Relaxed crystal structures

ScAl2 (P6/mmm), relaxed in r2SCAN:
{"group": "P6/mmm", "cell": {"a": 4.459, "c": 3.171}, "sites": [["Sc", "1a", 0, 0, 0], ["Al", "2d", "1/3", "2/3", 0.5]]}

ScAl2 (I41/amd), relaxed in r2SCAN:
{"group": "I4_1/amd", "origin": 1, "cell": {"a": 4.111, "c": 25.617}, "sites": [["Sc", "8e", 0, 0, 0.0779], ["Al", "8e", 0, 0, 0.2507], ["Al", "8e", 0, 0, 0.416]]}
